Relaxed structures from a DFT study of the reaction O-SiH3* + H2O → O-SiH2(OH)* + H2 (co-reactant's ligand exchange; following O-H* + SiH3(NiPr2) → O-SiH3* + HNiPr2; the grafted Si is bonded to one O of the surface) on α-cristobalite SiO2(101) with 4.9 single silanols per nm²

They can include metastable forms and reference structures, such as a clean host or a free molecule. Learned potentials proposed many of the starting structures, and made any amorphous part.

A slab (H18O64Si33), relaxed in r2SCAN+rVV10 with the first 40 atoms held:
115
Lattice="12.8567 0 0 -2.0524 12.6918 0 0 0 22.5" pbc="T T F"
H 7.08 2.814 6
H 3.353 5.987 6
H -0.375 9.16 6
H 8.755 12.333 6
H 1.73 0.184 6.474
H 10.859 3.357 6.474
H 7.132 6.53 6.474
H 3.405 9.703 6.474
O 5.86 1.102 7.332
O 2.133 4.275 7.332
O 11.262 7.448 7.332
O 7.535 10.621 7.332
Si 6.589 2.542 7.355
Si 2.862 5.715 7.355
Si -0.866 8.888 7.355
Si 8.264 12.061 7.355
Si 2.254 0.295 7.843
O 9.267 0.518 7.774
Si 11.383 3.467 7.843
O 5.539 3.691 7.774
Si 7.656 6.64 7.843
O 1.812 6.864 7.774
Si 3.929 9.813 7.843
O 10.941 10.037 7.774
O 0 2.816 7.898
O 9.129 5.989 7.898
O 5.402 9.162 7.898
O 1.675 12.335 7.898
Si 5.232 0.017 8.345
O 2.383 1.84 8.29
Si 1.505 3.19 8.345
O 11.512 5.013 8.29
Si 10.634 6.363 8.345
O 7.785 8.186 8.29
Si 6.907 9.536 8.345
O 4.058 11.358 8.29
O 7.806 2.577 8.414
O 4.078 5.75 8.414
O 0.351 8.923 8.414
O 9.481 12.096 8.414
Si 10.775 11.237 8.85
Si 9.107 1.72 8.853
O 10.408 2.677 8.863
Si 5.379 4.894 8.852
O 6.681 5.848 8.863
Si 1.65 8.065 8.854
O 2.952 9.021 8.864
O -0.774 12.187 8.866
O 5.24 0.626 9.843
O 1.531 3.824 9.826
O 10.668 7.009 9.82
O 6.935 10.18 9.82
O 10.529 10.665 10.339
O 8.927 1.154 10.354
O 5.195 4.329 10.355
O 1.46 7.496 10.356
O 0.108 2.124 11.237
O 9.218 5.326 11.212
O 5.46 8.522 11.219
Si 4.599 0.397 11.307
Si 0.865 3.556 11.266
Si 9.994 6.747 11.256
Si 6.26 9.932 11.258
O 1.734 11.686 11.306
O -0.17 4.75 11.603
O 8.964 7.942 11.591
O 5.252 11.145 11.595
O 3.606 1.625 11.652
Si 9.405 1.361 11.889
Si 5.679 4.551 11.885
Si 1.926 7.686 11.896
Si 11.036 10.833 11.865
O -0.352 10.185 12.01
O 10.876 0.747 12.133
O 7.148 3.937 12.133
O 3.407 7.093 12.134
O 9.524 2.926 12.273
O 5.795 6.118 12.261
O 2.022 9.246 12.308
O -1.675 12.389 12.278
O 5.763 0.399 12.431
Si 12.429 1.093 12.377
O 2.022 3.589 12.395
Si 8.697 4.306 12.367
O 11.153 6.759 12.385
Si 4.95 7.489 12.366
O 7.418 9.929 12.386
Si 1.161 10.609 12.372
Si -0.392 5.882 12.743
Si 8.73 9.056 12.745
O 8.348 0.587 12.831
Si 3.365 2.773 12.771
O 4.629 3.777 12.84
O 0.886 6.87 12.83
O 10.006 10.047 12.835
Si 5.053 12.246 12.772
O -0.197 1.786 13.836
O 8.922 5.021 13.817
O 5.164 8.196 13.821
O 1.25 11.263 13.836
H 0.701 1.732 14.19
O 3.02 2.126 14.224
H 9.824 4.971 14.166
O -0.748 5.165 14.162
H 6.067 8.172 14.167
O 8.379 8.317 14.153
H 4.929 10.556 14.231
O 4.858 11.516 14.203
H -0.389 4.283 14.314
H 8.695 7.413 14.267
H 3.677 1.571 14.657
Si 1.721 11.329 15.398
H 2.367 12.647 15.631
H 2.664 10.238 15.718
H 0.52 11.235 16.259

A slab (H18O64Si33), relaxed in r2SCAN+rVV10 with the first 40 atoms held:
115
Lattice="12.8567 0 0 -2.0524 12.6918 0 0 0 22.5" pbc="T T F"
H 7.08 2.814 6
H 3.353 5.987 6
H -0.375 9.16 6
H 8.755 12.333 6
H 1.73 0.184 6.474
H 10.859 3.357 6.474
H 7.132 6.53 6.474
H 3.405 9.703 6.474
O 5.86 1.102 7.332
O 2.133 4.275 7.332
O 11.262 7.448 7.332
O 7.535 10.621 7.332
Si 6.589 2.542 7.355
Si 2.862 5.715 7.355
Si -0.866 8.888 7.355
Si 8.264 12.061 7.355
Si 2.254 0.295 7.843
O 9.267 0.518 7.774
Si 11.383 3.467 7.843
O 5.539 3.691 7.774
Si 7.656 6.64 7.843
O 1.812 6.864 7.774
Si 3.929 9.813 7.843
O 10.941 10.037 7.774
O 0 2.816 7.898
O 9.129 5.989 7.898
O 5.402 9.162 7.898
O 1.675 12.335 7.898
Si 5.232 0.017 8.345
O 2.383 1.84 8.29
Si 1.505 3.19 8.345
O 11.512 5.013 8.29
Si 10.634 6.363 8.345
O 7.785 8.186 8.29
Si 6.907 9.536 8.345
O 4.058 11.358 8.29
O 7.806 2.577 8.414
O 4.078 5.75 8.414
O 0.351 8.923 8.414
O 9.481 12.096 8.414
Si 9.107 1.721 8.85
O 10.408 2.676 8.863
Si 5.378 4.891 8.853
O 6.679 5.848 8.863
Si 1.65 8.065 8.853
O 2.952 9.02 8.864
Si 10.779 11.238 8.852
O -0.774 12.192 8.864
O 5.255 0.651 9.827
O 1.529 3.835 9.822
O 10.664 7.01 9.82
O 6.902 10.169 9.831
O 5.191 4.304 10.347
O 8.927 1.15 10.351
O 1.453 7.493 10.352
O 10.574 10.669 10.35
O 0.083 2.169 11.238
O 9.175 5.369 11.222
O 1.743 11.685 11.248
Si 4.583 0.409 11.268
Si 0.859 3.59 11.263
Si 9.979 6.774 11.255
O 5.455 8.539 11.299
Si 6.251 9.948 11.291
O 3.565 1.619 11.595
O -0.164 4.794 11.596
O 8.975 7.993 11.578
O 5.255 11.173 11.638
Si 9.409 1.388 11.879
Si 5.663 4.524 11.882
Si 1.927 7.691 11.89
Si 11.058 10.873 11.883
O 10.871 0.766 12.142
O 7.137 3.918 12.134
O 3.394 7.071 12.128
O -0.327 10.253 12.101
O 9.533 2.958 12.235
O 5.778 6.092 12.237
O 2.048 9.257 12.273
O -1.668 12.438 12.263
O 5.736 0.431 12.402
Si 12.422 1.131 12.379
O 2.021 3.614 12.39
Si 8.679 4.321 12.363
O 11.133 6.776 12.389
Si 4.934 7.461 12.401
O 7.43 9.968 12.398
Si 1.213 10.633 12.368
Si 3.34 2.745 12.741
Si -0.401 5.915 12.744
Si 8.746 9.095 12.747
O 8.345 0.634 12.836
O 4.613 3.737 12.831
O 0.868 6.912 12.834
O 10.014 10.095 12.842
Si 5.035 12.313 12.768
O -0.204 1.816 13.84
O 8.907 5.006 13.825
O 1.404 11.316 13.838
O 5.106 8.071 13.893
H 0.7 1.773 14.18
O 2.989 2.018 14.157
H 9.811 4.959 14.168
O -0.755 5.189 14.158
H 6.009 8.166 14.223
O 8.418 8.346 14.153
O 4.785 11.641 14.211
H 3.362 1.142 14.307
H -0.372 4.32 14.322
H 8.743 7.446 14.266
H 2.246 11.138 14.272
H 6.71 10.318 15.295
Si 5.525 11.151 15.598
H 4.531 10.367 16.363
H 5.938 12.341 16.377

A slab (H18O64Si33), relaxed in r2SCAN+rVV10 with the first 40 atoms held:
115
Lattice="12.8567 0 0 -2.0524 12.6918 0 0 0 22.5" pbc="T T F"
H 7.08 2.814 6
H 3.353 5.987 6
H -0.375 9.16 6
H 8.755 12.333 6
H 1.73 0.184 6.474
H 10.859 3.357 6.474
H 7.132 6.53 6.474
H 3.405 9.703 6.474
O 5.86 1.102 7.332
O 2.133 4.275 7.332
O 11.262 7.448 7.332
O 7.535 10.621 7.332
Si 6.589 2.542 7.355
Si 2.862 5.715 7.355
Si -0.866 8.888 7.355
Si 8.264 12.061 7.355
Si 2.254 0.295 7.843
O 9.267 0.518 7.774
Si 11.383 3.467 7.843
O 5.539 3.691 7.774
Si 7.656 6.64 7.843
O 1.812 6.864 7.774
Si 3.929 9.813 7.843
O 10.941 10.037 7.774
O 0 2.816 7.898
O 9.129 5.989 7.898
O 5.402 9.162 7.898
O 1.675 12.335 7.898
Si 5.232 0.017 8.345
O 2.383 1.84 8.29
Si 1.505 3.19 8.345
O 11.512 5.013 8.29
Si 10.634 6.363 8.345
O 7.785 8.186 8.29
Si 6.907 9.536 8.345
O 4.058 11.358 8.29
O 7.806 2.577 8.414
O 4.078 5.75 8.414
O 0.351 8.923 8.414
O 9.481 12.096 8.414
Si 9.108 1.721 8.85
O 10.409 2.678 8.863
Si 5.378 4.891 8.853
O 6.679 5.848 8.863
Si 1.649 8.065 8.855
O 2.952 9.02 8.864
Si 10.776 11.238 8.85
O -0.773 12.188 8.866
O 5.255 0.633 9.835
O 1.536 3.834 9.822
O 10.67 7.012 9.818
O 6.908 10.166 9.832
O 5.191 4.302 10.346
O 10.542 10.67 10.343
O 8.936 1.156 10.352
O 1.452 7.509 10.361
O 0.121 2.138 11.23
O 9.182 5.358 11.204
Si 4.604 0.406 11.288
Si 0.874 3.572 11.263
Si 9.984 6.764 11.25
O 5.45 8.545 11.297
Si 6.256 9.95 11.292
O 1.744 11.692 11.297
O 3.589 1.624 11.603
O -0.167 4.76 11.597
O 8.974 7.975 11.58
O 5.272 11.182 11.636
Si 9.423 1.392 11.879
Si 5.668 4.528 11.879
Si 1.919 7.685 11.903
Si 11.049 10.849 11.869
O -0.338 10.206 12.027
O 10.889 0.771 12.136
O 7.143 3.921 12.13
O 3.392 7.077 12.13
O 9.546 2.961 12.241
O 5.78 6.098 12.226
O 2.018 9.243 12.335
O -1.663 12.407 12.274
O 5.763 0.436 12.412
Si 12.443 1.113 12.375
O 2.032 3.608 12.392
Si 8.685 4.321 12.354
O 11.138 6.755 12.384
Si 4.935 7.464 12.397
O 7.435 9.955 12.401
Si 1.182 10.622 12.372
Si 3.356 2.746 12.748
Si -0.403 5.884 12.741
Si 8.744 9.075 12.75
O 8.365 0.641 12.835
O 4.622 3.747 12.837
O 0.869 6.879 12.836
O 10.02 10.068 12.843
Si 5.061 12.311 12.78
O -0.178 1.808 13.832
O 8.91 5.026 13.81
O 1.33 11.353 13.825
O 5.11 8.065 13.892
H 0.732 1.779 14.162
O 3.008 2.016 14.163
H 9.813 4.977 14.156
O -0.757 5.157 14.156
H 8.703 7.404 14.241
H 6.013 8.171 14.218
O 8.419 8.322 14.154
O 4.857 11.636 14.215
H 3.4 1.148 14.312
H -0.412 4.268 14.294
H 1.498 10.795 14.587
H 6.436 10.124 15.553
Si 5.248 11 15.664
H 4.085 10.222 16.153
H 5.537 12.098 16.616

A slab (H18O64Si33), relaxed in r2SCAN+rVV10 with the first 40 atoms held:
115
Lattice="12.8567 0 0 -2.0524 12.6918 0 0 0 22.5" pbc="T T F"
H 7.08 2.814 6
H 3.353 5.987 6
H -0.375 9.16 6
H 8.755 12.333 6
H 1.73 0.184 6.474
H 10.859 3.357 6.474
H 7.132 6.53 6.474
H 3.405 9.703 6.474
O 5.86 1.102 7.332
O 2.133 4.275 7.332
O 11.262 7.448 7.332
O 7.535 10.621 7.332
Si 6.589 2.542 7.355
Si 2.862 5.715 7.355
Si -0.866 8.888 7.355
Si 8.264 12.061 7.355
Si 2.254 0.294 7.843
O 9.266 0.518 7.774
Si 11.383 3.467 7.843
O 5.539 3.691 7.774
Si 7.656 6.64 7.843
O 1.812 6.864 7.774
Si 3.929 9.813 7.843
O 10.942 10.037 7.774
O 0 2.816 7.898
O 9.129 5.989 7.898
O 5.402 9.162 7.898
O 1.675 12.335 7.898
Si 5.232 0.017 8.345
O 2.383 1.84 8.29
Si 1.505 3.19 8.345
O 11.512 5.013 8.29
Si 10.634 6.363 8.345
O 7.785 8.186 8.29
Si 6.907 9.536 8.345
O 4.058 11.358 8.29
O 7.806 2.577 8.414
O 4.078 5.75 8.414
O 0.351 8.923 8.414
O 9.48 12.096 8.414
Si 10.775 11.237 8.849
Si 9.107 1.719 8.852
O 10.408 2.676 8.864
Si 5.379 4.893 8.852
O 6.681 5.848 8.863
Si 1.65 8.065 8.854
O 2.952 9.021 8.863
O -0.774 12.188 8.866
O 5.245 0.632 9.84
O 1.529 3.822 9.829
O 10.664 7.007 9.822
O 6.934 10.183 9.82
O 10.533 10.657 10.335
O 8.926 1.145 10.35
O 5.196 4.327 10.354
O 1.462 7.494 10.355
O 9.228 5.325 11.228
O 5.48 8.516 11.225
Si 4.606 0.401 11.303
O 0.106 2.133 11.251
Si 0.871 3.56 11.275
Si 10 6.748 11.263
Si 6.268 9.932 11.261
O 1.746 11.687 11.297
O -0.155 4.759 11.619
O 8.971 7.941 11.606
O 5.252 11.135 11.606
O 3.609 1.624 11.651
Si 9.413 1.348 11.882
Si 5.69 4.543 11.882
Si 1.942 7.688 11.89
Si 11.052 10.83 11.856
O -0.336 10.18 11.999
O 10.884 0.728 12.116
O 7.158 3.923 12.119
O 3.42 7.088 12.121
O 9.538 2.913 12.26
O 5.809 6.109 12.261
O 2.044 9.248 12.298
O -1.655 12.388 12.258
O 5.772 0.407 12.425
Si 12.433 1.082 12.375
O 2.031 3.587 12.402
Si 8.706 4.29 12.368
O 11.163 6.766 12.389
Si 4.963 7.48 12.365
O 7.431 9.939 12.385
Si 1.176 10.607 12.361
Si 8.742 9.068 12.749
O 8.359 0.579 12.83
Si 3.375 2.77 12.773
O 4.642 3.77 12.841
Si -0.378 5.898 12.751
O 0.902 6.883 12.834
O 10.025 10.051 12.834
Si 5.055 12.247 12.773
O -0.206 1.745 13.847
O 8.923 4.978 13.83
O 5.168 8.18 13.825
O 1.266 11.263 13.826
H 0.685 1.678 14.211
O 3.04 2.12 14.227
H 9.818 4.915 14.189
O -0.734 5.204 14.181
H 6.066 8.148 14.181
O 8.385 8.353 14.168
O 4.844 11.531 14.21
H 8.766 7.486 14.338
H 4.939 10.573 14.253
H -0.293 4.377 14.399
H 3.706 1.575 14.656
Si 1.699 11.234 15.401
H 2.662 10.145 15.669
H 2.305 12.548 15.735
H 0.482 11.049 16.224

A slab (H20O65Si33), relaxed in r2SCAN+rVV10 with the first 40 atoms held:
118
Lattice="12.8567 0 0 -2.0524 12.6918 0 0 0 25" pbc="T T F"
H 7.08 2.814 6
H 3.353 5.987 6
H -0.375 9.16 6
H 8.755 12.333 6
H 1.73 0.184 6.474
H 10.859 3.357 6.474
H 7.132 6.53 6.474
H 3.405 9.703 6.474
O 5.86 1.102 7.332
O 2.133 4.275 7.332
O 11.262 7.448 7.332
O 7.535 10.621 7.332
Si 6.589 2.542 7.355
Si 2.862 5.715 7.355
Si -0.866 8.888 7.355
Si 8.264 12.061 7.355
Si 2.254 0.295 7.843
O 9.267 0.518 7.774
Si 11.383 3.467 7.843
O 5.539 3.691 7.774
Si 7.656 6.64 7.843
O 1.812 6.864 7.774
Si 3.929 9.813 7.843
O 10.941 10.037 7.774
O 0 2.816 7.898
O 9.129 5.989 7.898
O 5.402 9.162 7.898
O 1.675 12.335 7.898
Si 5.232 0.017 8.345
O 2.383 1.84 8.29
Si 1.505 3.19 8.345
O 11.512 5.013 8.29
Si 10.634 6.363 8.345
O 7.785 8.186 8.29
Si 6.907 9.536 8.345
O 4.058 11.358 8.29
O 7.806 2.577 8.414
O 4.078 5.75 8.414
O 0.351 8.923 8.414
O 9.481 12.096 8.414
Si 10.775 11.238 8.848
Si 9.108 1.72 8.853
O 10.408 2.678 8.864
Si 5.378 4.893 8.855
O 6.681 5.848 8.863
Si 1.65 8.064 8.854
O 2.952 9.021 8.864
O -0.773 12.186 8.867
O 5.233 0.631 9.837
O 1.535 3.827 9.824
O 10.672 7.009 9.82
O 6.925 10.182 9.823
O 10.519 10.666 10.335
O 8.944 1.151 10.357
O 5.199 4.329 10.358
O 1.46 7.493 10.354
O 0.154 2.111 11.246
O 9.232 5.313 11.206
O 5.478 8.506 11.224
Si 4.609 0.418 11.309
Si 0.89 3.555 11.273
Si 10.004 6.736 11.255
Si 6.271 9.918 11.268
O 1.778 11.69 11.353
O -0.163 4.735 11.61
O 8.968 7.924 11.596
O 5.256 11.118 11.64
O 3.608 1.633 11.652
Si 9.442 1.357 11.887
Si 5.685 4.539 11.891
Si 1.933 7.679 11.893
Si 11.049 10.817 11.854
O -0.337 10.167 11.964
O 10.916 0.753 12.131
O 7.16 3.928 12.127
O 3.414 7.083 12.123
O 9.54 2.92 12.279
O 5.802 6.106 12.272
O 2.033 9.238 12.307
O -1.648 12.367 12.289
O 5.814 0.456 12.389
Si 12.472 1.083 12.388
O 2.048 3.611 12.395
Si 8.707 4.298 12.363
O 11.162 6.748 12.384
Si 4.955 7.475 12.368
O 7.437 9.921 12.387
Si 1.165 10.598 12.378
Si -0.382 5.873 12.745
Si 8.746 9.043 12.747
O 8.4 0.566 12.836
Si 3.371 2.765 12.797
O 0.894 6.863 12.829
O 10.026 10.028 12.829
Si 5.071 12.275 12.755
O 4.647 3.762 12.852
O -0.145 1.763 13.849
O 8.932 5.014 13.814
O 5.154 8.186 13.824
O 1.222 11.22 13.864
H 0.761 1.723 14.189
O 3.02 2.104 14.225
H 9.837 4.971 14.155
O -0.741 5.165 14.168
H 6.057 8.171 14.172
O 8.398 8.312 14.16
O 4.802 11.615 14.224
H -0.356 4.298 14.338
H 8.705 7.405 14.271
H 4.815 10.653 14.285
H 3.673 1.511 14.663
H 3.332 12.58 15.026
H -0.737 10.16 15.091
Si 0.387 11.111 15.282
O 4.777 0.485 15.495
H -0.154 12.438 15.643
H 5.318 0.925 16.155
H 1.286 10.607 16.341

A slab (H20O65Si33), relaxed in r2SCAN+rVV10 with the first 40 atoms held:
118
Lattice="12.8567 0 0 -2.0524 12.6918 0 0 0 25" pbc="T T F"
H 7.08 2.814 6
H 3.353 5.987 6
H -0.375 9.16 6
H 8.755 12.333 6
H 1.73 0.184 6.474
H 10.859 3.357 6.474
H 7.132 6.53 6.474
H 3.405 9.703 6.474
O 5.86 1.102 7.332
O 2.133 4.275 7.332
O 11.262 7.448 7.332
O 7.535 10.621 7.332
Si 6.589 2.542 7.355
Si 2.862 5.715 7.355
Si -0.866 8.888 7.355
Si 8.264 12.061 7.355
Si 2.254 0.295 7.843
O 9.267 0.518 7.774
Si 11.383 3.467 7.843
O 5.539 3.691 7.774
Si 7.656 6.64 7.843
O 1.812 6.864 7.774
Si 3.929 9.813 7.843
O 10.941 10.037 7.774
O 0 2.816 7.898
O 9.129 5.989 7.898
O 5.402 9.162 7.898
O 1.675 12.335 7.898
Si 5.232 0.017 8.345
O 2.383 1.84 8.29
Si 1.505 3.19 8.345
O 11.512 5.013 8.29
Si 10.634 6.363 8.345
O 7.785 8.186 8.29
Si 6.907 9.536 8.345
O 4.058 11.358 8.29
O 7.806 2.577 8.414
O 4.078 5.75 8.414
O 0.351 8.923 8.414
O 9.481 12.096 8.414
Si 9.099 1.721 8.841
O 10.411 2.664 8.868
Si 5.383 4.894 8.85
O 6.682 5.852 8.863
Si 1.651 8.065 8.856
O 2.953 9.021 8.864
Si 10.776 11.237 8.853
O -0.774 12.19 8.866
O 5.25 0.629 9.843
O 1.516 3.788 9.846
O 10.677 7.009 9.818
O 6.956 10.187 9.816
O 8.814 1.159 10.325
O 10.551 10.675 10.35
O 5.241 4.318 10.353
O 1.473 7.489 10.356
O 9.377 5.224 11.224
O 5.54 8.46 11.182
Si 4.652 0.367 11.319
Si 0.931 3.533 11.327
Si 10.066 6.692 11.271
Si 6.308 9.883 11.255
O 1.801 11.65 11.301
O 0.194 2.089 11.362
O 8.98 7.828 11.643
O 5.27 11.058 11.623
O 3.654 1.572 11.716
O -0.107 4.709 11.701
O 10.88 0.608 11.825
Si 9.407 1.268 11.817
Si 5.78 4.522 11.868
Si 1.983 7.661 11.886
Si 11.073 10.795 11.877
O -0.301 10.177 11.99
O 7.257 3.91 12.092
O 3.47 7.062 12.076
Si 12.358 1.002 12.341
O 9.603 2.804 12.307
O 5.872 6.084 12.266
Si 5.011 7.447 12.338
O 2.077 9.22 12.307
O 5.838 0.366 12.42
O 2.141 3.592 12.399
Si 8.813 4.222 12.371
O 11.239 6.753 12.376
O 7.478 9.879 12.369
Si 1.214 10.582 12.368
O -1.681 12.34 12.36
O 8.428 0.479 12.825
Si 3.467 2.762 12.796
O 4.756 3.733 12.831
Si -0.325 5.879 12.813
O 0.975 6.845 12.848
Si 8.77 8.989 12.756
O 10.066 9.954 12.824
Si 5.096 12.176 12.783
O 9.041 4.912 13.828
O 5.201 8.173 13.787
O 1.3 11.24 13.829
O 12.269 1.598 13.865
H 11.483 2.129 14.033
H 9.958 4.959 14.143
O -0.718 5.257 14.246
H 6.095 8.138 14.155
O 8.395 8.312 14.188
O 4.884 11.472 14.224
O 3.179 2.21 14.298
H 4.939 10.51 14.258
H 8.768 7.445 14.377
H 3.832 1.642 14.72
H -0.08 4.656 14.721
H 0.5 2.653 15.002
H 1.766 3.421 15.305
O 0.811 3.463 15.438
Si 1.722 11.36 15.4
H 2.41 12.662 15.604
H 2.627 10.256 15.788
H 0.496 11.333 16.227

A slab (H20O65Si33), relaxed in r2SCAN+rVV10 with the first 40 atoms held:
118
Lattice="12.8567 0 0 -2.0524 12.6918 0 0 0 25" pbc="T T F"
H 7.08 2.814 6
H 3.353 5.987 6
H -0.375 9.16 6
H 8.755 12.333 6
H 1.73 0.184 6.474
H 10.859 3.357 6.474
H 7.132 6.53 6.474
H 3.405 9.703 6.474
O 5.86 1.102 7.332
O 2.133 4.275 7.332
O 11.262 7.448 7.332
O 7.535 10.621 7.332
Si 6.589 2.542 7.355
Si 2.862 5.715 7.355
Si -0.866 8.888 7.355
Si 8.264 12.061 7.355
Si 2.254 0.295 7.843
O 9.267 0.518 7.774
Si 11.383 3.467 7.843
O 5.539 3.691 7.774
Si 7.656 6.64 7.843
O 1.812 6.864 7.774
Si 3.929 9.813 7.843
O 10.941 10.037 7.774
O 0 2.816 7.898
O 9.129 5.989 7.898
O 5.402 9.162 7.898
O 1.675 12.335 7.898
Si 5.232 0.017 8.345
O 2.383 1.84 8.29
Si 1.505 3.19 8.345
O 11.512 5.013 8.29
Si 10.634 6.363 8.345
O 7.785 8.186 8.29
Si 6.907 9.536 8.345
O 4.058 11.358 8.29
O 7.806 2.577 8.414
O 4.078 5.75 8.414
O 0.351 8.923 8.414
O 9.481 12.096 8.414
Si 10.775 11.238 8.847
Si 9.108 1.72 8.852
O 10.408 2.678 8.863
Si 5.379 4.893 8.855
O 6.68 5.849 8.862
Si 1.65 8.065 8.853
O 2.952 9.022 8.864
O -0.773 12.186 8.867
O 5.235 0.633 9.837
O 1.533 3.828 9.824
O 10.67 7.01 9.82
O 6.923 10.183 9.823
O 10.52 10.662 10.332
O 8.946 1.145 10.355
O 5.202 4.327 10.358
O 1.461 7.49 10.352
O 9.23 5.318 11.212
O 5.484 8.506 11.23
Si 4.61 0.419 11.308
O 0.151 2.117 11.252
Si 0.891 3.559 11.276
Si 10.004 6.74 11.257
Si 6.273 9.92 11.271
O 1.779 11.691 11.346
O -0.158 4.741 11.617
O 8.971 7.93 11.6
O 5.256 11.117 11.647
O 3.607 1.633 11.652
Si 11.055 10.817 11.848
Si 9.448 1.356 11.883
Si 5.689 4.536 11.892
Si 1.939 7.68 11.888
O -0.332 10.163 11.957
O 10.919 0.747 12.131
O 7.163 3.924 12.128
O 3.418 7.079 12.116
O 9.549 2.92 12.266
O 5.807 6.103 12.273
O 2.043 9.24 12.296
O -1.639 12.367 12.275
O 5.814 0.458 12.389
Si 12.476 1.08 12.387
O 2.051 3.613 12.396
Si 8.711 4.295 12.364
O 11.163 6.753 12.384
Si 4.958 7.471 12.369
O 7.442 9.928 12.387
Si 1.17 10.596 12.369
Si -0.379 5.883 12.747
Si 8.751 9.051 12.749
O 8.403 0.569 12.832
Si 3.372 2.764 12.797
O 0.899 6.871 12.829
O 10.033 10.034 12.829
Si 5.073 12.28 12.756
O 4.649 3.76 12.851
O 8.939 4.997 13.819
O 5.15 8.179 13.828
O -0.14 1.746 13.853
O 1.229 11.216 13.856
H 0.768 1.707 14.19
O 3.021 2.105 14.226
H 9.845 4.953 14.158
O -0.739 5.187 14.175
H 6.05 8.16 14.182
O 8.399 8.329 14.165
O 4.807 11.628 14.231
H 8.738 7.437 14.301
H 4.82 10.666 14.296
H -0.32 4.344 14.377
H 3.672 1.511 14.664
H 3.353 12.586 15.039
H -0.695 10.122 15.108
Si 0.423 11.085 15.286
O 4.75 0.453 15.493
H -0.13 12.401 15.67
H 5.203 0.807 16.262
H 1.342 10.579 16.327

A slab (H20O65Si33), relaxed in r2SCAN+rVV10 with the first 40 atoms held:
118
Lattice="12.8567 0 0 -2.0524 12.6918 0 0 0 25" pbc="T T F"
H 7.08 2.814 6
H 3.353 5.987 6
H -0.375 9.16 6
H 8.755 12.333 6
H 1.73 0.184 6.474
H 10.859 3.357 6.474
H 7.132 6.53 6.474
H 3.405 9.703 6.474
O 5.86 1.102 7.332
O 2.133 4.275 7.332
O 11.262 7.448 7.332
O 7.535 10.621 7.332
Si 6.589 2.542 7.355
Si 2.862 5.715 7.355
Si -0.866 8.888 7.355
Si 8.264 12.061 7.355
Si 2.254 0.294 7.843
O 9.266 0.518 7.774
Si 11.383 3.467 7.843
O 5.539 3.691 7.774
Si 7.656 6.64 7.843
O 1.812 6.864 7.774
Si 3.929 9.813 7.843
O 10.942 10.037 7.774
O 0 2.816 7.898
O 9.129 5.989 7.898
O 5.402 9.162 7.898
O 1.675 12.335 7.898
Si 5.232 0.017 8.345
O 2.383 1.84 8.29
Si 1.505 3.19 8.345
O 11.512 5.013 8.29
Si 10.634 6.363 8.345
O 7.785 8.186 8.29
Si 6.907 9.536 8.345
O 4.058 11.358 8.29
O 7.806 2.577 8.414
O 4.078 5.75 8.414
O 0.351 8.923 8.414
O 9.48 12.096 8.414
Si 1.644 8.063 8.849
Si 10.779 11.239 8.845
Si 9.108 1.721 8.852
O 10.409 2.677 8.862
Si 5.378 4.893 8.855
O 6.68 5.85 8.863
O 2.953 9.013 8.867
O -0.773 12.191 8.866
O 5.262 0.636 9.838
O 1.548 3.835 9.822
O 10.675 7.021 9.816
O 6.913 10.131 9.848
O 1.381 7.481 10.33
O 10.559 10.661 10.336
O 8.947 1.155 10.356
O 5.204 4.317 10.354
O 0.158 2.113 11.22
O 9.246 5.329 11.202
Si 4.653 0.379 11.31
Si 0.905 3.548 11.267
Si 10.032 6.74 11.259
Si 6.31 9.932 11.332
O 1.855 11.634 11.302
O 5.515 8.531 11.423
O -0.143 4.72 11.628
O 9.006 7.93 11.635
O 3.612 1.565 11.665
O 5.338 11.167 11.681
Si 1.948 7.619 11.838
Si -1.726 10.837 11.838
Si 9.465 1.372 11.877
Si 5.705 4.522 11.883
O 3.414 6.958 11.895
O -0.261 10.182 11.956
O 10.933 0.739 12.1
O 7.186 3.913 12.099
O 9.591 2.94 12.252
Si 8.727 4.299 12.347
O 5.804 6.078 12.288
O 2.095 9.17 12.271
Si 1.263 10.549 12.347
O -1.594 12.391 12.251
O 5.821 0.432 12.426
Si 12.485 1.081 12.357
O 2.069 3.57 12.39
O 11.198 6.746 12.378
Si 4.881 7.406 12.411
O 7.524 9.958 12.412
Si 8.84 9.085 12.749
Si 3.397 2.731 12.77
O 4.679 3.709 12.835
Si -0.356 5.865 12.753
O 0.936 6.832 12.83
O 10.121 10.057 12.833
Si 5.109 12.304 12.82
O 8.424 0.625 12.851
O -0.151 1.756 13.825
O 8.932 5.017 13.802
O 1.352 11.183 13.821
O 4.731 7.905 13.927
H 0.749 1.708 14.174
O 3.041 2.096 14.228
H 9.832 4.973 14.156
O -0.73 5.176 14.182
O 8.599 8.399 14.22
H 8.643 7.435 14.254
O 4.845 11.671 14.277
H -0.332 4.32 14.374
H 5.338 8.504 14.396
H 3.686 1.518 14.647
H 5.477 11.032 14.645
H 7.253 9.197 15.069
O 6.388 9.571 15.339
Si 1.769 11.137 15.398
H 2.773 10.087 15.671
H 2.302 12.472 15.771
H 0.549 10.882 16.201
H 6.315 9.434 16.287
